Relaxed structures: P63/m PrBr3(10-10) on Fd-3m Si(111)

3 cells of PrBr3(10-10) on 8 of Si(111), with [1-210] along [10-1]; the film is strained by −0.2% and −3.2% in the plane and +1.5% along its normal. The learned potential PET-MAD placed the film on the substrate, for up to three pairs of terminations. DFT then relaxed up to 6 Å on each side of the interface, with the rest of the substrate held and the rest of the film rigid, and the same atoms of each slab alone.

The interface (54 Br, 8 H, 18 Pr and 128 Si atoms), relaxed in r2SCAN+rVV10:
208
Lattice="7.6806 0 0 0 13.3032 0 0 0 60.48" pbc="T T F"
H 0.012 0.006 7.131
H 3.852 0.006 7.131
H 1.932 3.332 7.131
H 5.772 3.332 7.131
H 0.012 6.657 7.131
H 3.852 6.657 7.131
H 1.932 9.983 7.131
H 5.772 9.983 7.131
Si 0.009 0.004 8.625
Si 3.849 0.004 8.625
Si 1.929 3.33 8.625
Si 5.769 3.33 8.625
Si 0.009 6.655 8.625
Si 3.849 6.655 8.625
Si 1.929 9.981 8.625
Si 5.769 9.981 8.625
Si 1.928 1.111 9.381
Si 5.768 1.111 9.381
Si 0.008 4.437 9.381
Si 3.848 4.437 9.381
Si 1.928 7.763 9.381
Si 5.768 7.763 9.381
Si 0.008 11.088 9.381
Si 3.848 11.088 9.381
Si 1.929 1.112 11.73
Si 5.77 1.112 11.73
Si 0.009 4.438 11.73
Si 3.85 4.438 11.73
Si 1.929 7.764 11.73
Si 5.77 7.764 11.73
Si 0.009 11.09 11.73
Si 3.85 11.09 11.73
Si 0.01 2.22 12.51
Si 3.85 2.22 12.51
Si 1.93 5.546 12.51
Si 5.77 5.546 12.51
Si 0.01 8.872 12.51
Si 3.85 8.872 12.51
Si 1.93 12.198 12.51
Si 5.77 12.198 12.51
Si 0 2.217 14.856
Si 3.84 2.217 14.856
Si 1.92 5.543 14.856
Si 5.76 5.543 14.856
Si 0 8.869 14.856
Si 3.84 8.869 14.856
Si 1.92 12.195 14.856
Si 5.76 12.195 14.856
Si 0 0 15.64
Si 3.84 0 15.64
Si 1.92 3.326 15.64
Si 5.76 3.326 15.64
Si 0 6.652 15.64
Si 3.84 6.652 15.64
Si 1.92 9.977 15.64
Si 5.76 9.977 15.64
Si 0 0 17.992
Si 3.84 0 17.992
Si 1.92 3.326 17.992
Si 5.76 3.326 17.992
Si 0 6.652 17.992
Si 3.84 6.652 17.992
Si 1.92 9.977 17.992
Si 5.76 9.977 17.992
Si 1.92 1.109 18.776
Si 5.76 1.109 18.776
Si 0 4.434 18.776
Si 3.84 4.434 18.776
Si 1.92 7.76 18.776
Si 5.76 7.76 18.776
Si 0 11.086 18.776
Si 3.84 11.086 18.776
Si 1.92 1.109 21.128
Si 5.76 1.109 21.128
Si 0 4.434 21.128
Si 3.84 4.434 21.128
Si 1.92 7.76 21.128
Si 5.76 7.76 21.128
Si 0 11.086 21.128
Si 3.84 11.086 21.128
Si 0 2.217 21.912
Si 3.84 2.217 21.912
Si 1.92 5.543 21.912
Si 5.76 5.543 21.912
Si 0 8.869 21.912
Si 3.84 8.869 21.912
Si 1.92 12.195 21.912
Si 5.76 12.195 21.912
Si 0 2.217 24.263
Si 3.84 2.217 24.263
Si 1.92 5.543 24.263
Si 5.76 5.543 24.263
Si 0 8.869 24.263
Si 3.84 8.869 24.263
Si 1.92 12.195 24.263
Si 5.76 12.195 24.263
Si 0 0 25.047
Si 3.84 0 25.047
Si 1.92 3.326 25.047
Si 5.76 3.326 25.047
Si 0 6.652 25.047
Si 3.84 6.652 25.047
Si 1.92 9.977 25.047
Si 5.76 9.977 25.047
Si 3.86 0.018 27.401
Si 5.783 3.28 27.413
Si 1.913 3.377 27.409
Si 3.857 6.644 27.383
Si 7.638 6.65 27.402
Si 1.904 9.963 27.405
Si 5.797 10.007 27.404
Si 0.015 13.299 27.424
Si 1.934 1.158 28.138
Si 3.885 4.426 28.148
Si 1.91 7.716 28.131
Si 3.838 11.09 28.112
Si 5.737 7.798 28.191
Si 5.79 1.078 28.28
Si 7.648 4.442 28.255
Si 0.033 11.104 28.279
Si 3.893 11.123 30.447
Si 2.014 1.246 30.498
Si 4.005 4.392 30.477
Si 1.797 7.711 30.478
Si 5.821 7.776 30.548
Si 5.663 0.928 30.71
Si 7.493 4.515 30.692
Si 7.615 11.03 30.679
Si 7.604 2.193 30.944
Si 1.982 5.408 31.035
Si 3.777 8.848 30.957
Si 1.929 12.267 31.037
Si 3.902 2.275 31.54
Si 0.009 8.829 31.494
Si 5.614 5.712 31.627
Si 5.693 12.018 31.655
Br 3.157 8.953 33.344
Br 2.383 4.891 33.393
Br 2.569 12.915 33.365
Br 6.248 0.222 34.699
Pr 4.029 2.251 34.713
Br 6.236 4.307 34.727
Br 6.345 8.89 34.777
Pr 4.351 6.638 34.982
Pr 4.409 11.172 35.004
Br 1.14 2.248 35.398
Br 1.193 6.79 35.616
Br 1.186 11.053 35.588
Br 3.438 4.404 36.841
Br 3.455 0.107 36.853
Br 3.524 8.915 36.935
Pr 0.447 0.062 37.469
Pr 0.43 4.456 37.471
Pr 0.444 8.918 37.519
Br 6.027 6.634 37.638
Br 6.094 2.256 37.691
Br 6.038 11.195 37.652
Br 1.773 2.256 39.159
Br 1.773 6.69 39.159
Br 1.773 11.124 39.159
Br 6.889 0.058 40.334
Br 6.889 4.492 40.334
Br 6.889 8.927 40.334
Br 2.559 0.042 41.824
Br 2.559 4.476 41.824
Br 2.559 8.911 41.824
Pr 0.489 2.264 42.035
Pr 0.489 6.698 42.035
Pr 0.489 11.133 42.035
Br 5.129 2.265 42.458
Br 5.129 6.699 42.458
Br 5.129 11.133 42.458
Br 7.375 0.047 44.01
Br 7.375 4.482 44.01
Br 7.375 8.916 44.01
Pr 4.333 0.047 44.434
Pr 4.333 4.481 44.434
Pr 4.333 8.916 44.434
Br 2.263 2.272 44.645
Br 2.263 6.707 44.645
Br 2.263 11.141 44.645
Br 5.613 2.256 46.135
Br 5.613 6.69 46.135
Br 5.613 11.124 46.135
Br 3.049 0.058 47.31
Br 3.049 4.492 47.31
Br 3.049 8.927 47.31
Br 6.38 0.049 48.835
Br 6.38 4.483 48.835
Br 6.38 8.918 48.835
Pr 4.313 2.27 49.038
Pr 4.313 6.704 49.038
Pr 4.313 11.138 49.038
Br 1.28 2.269 49.434
Br 1.28 6.704 49.434
Br 1.28 11.138 49.434
Br 3.519 0.053 51.03
Br 3.519 4.488 51.03
Br 3.519 8.922 51.03
Pr 0.523 0.055 51.439
Pr 0.523 4.489 51.439
Pr 0.523 8.923 51.439
Br 6.076 2.269 51.713
Br 6.076 6.703 51.713
Br 6.076 11.137 51.713
Br 1.495 2.269 53.24
Br 1.495 6.703 53.24
Br 1.495 11.138 53.24

The strained slab of P63/m PrBr3(10-10) alone (54 Br and 18 Pr atoms), relaxed in r2SCAN+rVV10:
72
Lattice="7.6806 0 0 0 13.3032 0 0 0 33.6" pbc="T T F"
Br 3.405 0.033 6.867
Br 3.405 4.468 6.867
Br 3.405 8.902 6.867
Br 6.482 0.034 8.369
Br 6.482 4.468 8.369
Br 6.482 8.903 8.369
Pr 4.359 2.251 8.672
Pr 4.36 6.685 8.672
Pr 4.36 11.12 8.672
Br 1.373 2.252 9.025
Br 1.374 6.687 9.025
Br 1.374 11.121 9.025
Br 3.604 0.033 10.653
Br 3.604 4.468 10.653
Br 3.604 8.902 10.653
Pr 0.574 0.035 11.003
Pr 0.574 4.47 11.003
Pr 0.574 8.904 11.003
Br 6.191 2.254 11.211
Br 6.191 6.689 11.211
Br 6.191 11.123 11.211
Br 1.826 2.248 12.726
Br 1.826 6.683 12.726
Br 1.826 11.117 12.726
Br 6.942 0.051 13.901
Br 6.942 4.485 13.901
Br 6.942 8.92 13.901
Br 2.612 0.035 15.391
Br 2.612 4.469 15.391
Br 2.612 8.903 15.391
Pr 0.542 2.257 15.602
Pr 0.542 6.691 15.602
Pr 0.542 11.126 15.602
Br 5.182 2.257 16.026
Br 5.182 6.692 16.026
Br 5.182 11.126 16.026
Br 7.428 0.04 17.578
Br 7.428 4.475 17.578
Br 7.428 8.909 17.578
Pr 4.386 0.04 18.001
Pr 4.386 4.474 18.001
Pr 4.386 8.908 18.001
Br 2.316 2.265 18.212
Br 2.316 6.7 18.212
Br 2.316 11.134 18.212
Br 5.666 2.248 19.703
Br 5.666 6.683 19.703
Br 5.666 11.117 19.703
Br 3.102 0.051 20.877
Br 3.102 4.485 20.877
Br 3.102 8.92 20.877
Br 6.434 0.042 22.403
Br 6.434 4.476 22.403
Br 6.434 8.911 22.403
Pr 4.366 2.262 22.605
Pr 4.366 6.697 22.605
Pr 4.366 11.131 22.605
Br 1.333 2.262 23.002
Br 1.333 6.696 23.002
Br 1.333 11.131 23.002
Br 3.572 0.046 24.597
Br 3.572 4.48 24.597
Br 3.572 8.915 24.597
Pr 0.576 0.047 25.007
Pr 0.576 4.482 25.007
Pr 0.576 8.916 25.007
Br 6.129 2.261 25.28
Br 6.129 6.696 25.28
Br 6.129 11.13 25.28
Br 1.548 2.262 26.808
Br 1.548 6.696 26.808
Br 1.548 11.13 26.808
